Ca3Ni2O5 (Immm)

This crystal was built from Ca3Cu2O5 (Immm; itself a constructed crystal) by replacing Cu by Mn, then replacing Mn by Ni.

We optimised the atoms and lattice with plane-wave r2SCAN in our DFT code, keeping the symmetry. For comparison we relaxed it with PBEsol (our DFT code) and the machine-learned potential PET-OMat-S.

Computing times, on virtual CPUs of a shared AMD EPYC server
Method | k-points | One run
r2SCAN (our DFT code) | 10×10×10 | 2.4 min on 2 CPUs
PBEsol (our DFT code) | 10×10×10 | 2.3 min on 1 CPU
r2SCAN-L (VASP) | 10×10×10 | not given
r2SCAN+rVV10 (our DFT code) | 10×10×10 | 62 s on 2 CPUs
HSE06 (VASP) | 6×6×6 | not given
PET-OMat-S | n/a | under 1 s on 1 CPU
PBEsol+DMFT (w2dynamics) | 10×10×10 | not given
One run is the wall time to compute the 10-atom cell from scratch, at fixed geometry with those k-points, plus any analysis of its bands, orbitals and charges, which differs between methods. DMFT's k-points and times are for primitive cells, which can have fewer atoms, and one run covers its bands and all the iterations of its loop.

r2SCAN often misses the gap of magnetic compounds like this one. The density of states is a broadened average over interpolated bands, and can be 20% or more from the value at the Fermi level itself. The spins were started parallel, and another order may lie lower.

The crystal is orthorhombic (Immm). Its primitive cell in fractional coordinates:
a, b, c = 3.265, 3.7, 10.019 Å; α, β, γ = 100.64°, 99.38°, 90°
O 0.5 0.5 0
O 0.6938 0.6938 0.3877
O 0.3062 0.3062 0.6123
O 0.404 0.904 0.8079
O 0.596 0.096 0.192
Ca 0 0 0
Ca 0.8135 0.8135 0.627
Ca 0.1865 0.1865 0.373
Ni 0.5976 0.5976 0.1951
Ni 0.4024 0.4024 0.8049

At 0 K, r2SCAN finds it unstable, with imaginary vibration at the zone centre (down to 64i cm⁻¹).

Formation energy (eV/atom): r2SCAN gives −2.344
Spin moment per atom (μB): r2SCAN gives 0.00, PBEsol gives 0.06
Volume per atom (Å³): r2SCAN gives 11.73, PET-OMat-S gives 12.30
Bulk modulus (GPa): PET-OMat-S gives 109
Density of states at E_F (states/eV per atom): r2SCAN gives 0.24, PBEsol gives 0.41
Highest phonon at Γ (cm⁻¹): r2SCAN gives 666, PET-OMat-S gives 630

It has no band gap in r2SCAN, and the states at the Fermi level are mainly Ni d and O p. The hybrid HSE06 in our DFT code has no result, as its electronic state failed the program's own checks. Dynamical mean-field theory (PBEsol+DMFT in w2dynamics; U = 8.9 eV and J = 0.93 eV on Ni d; a static U of 8 eV on O p) describes the paramagnet at 600 K. Such results depend on U and J, and a gap is typically 0.6 eV off. The paramagnet is an insulator, whose states are 40% Ni d just below the gap and 74% just above. It has a gap of about 0.4 eV and unscreened d moments of up to 1.7 μB.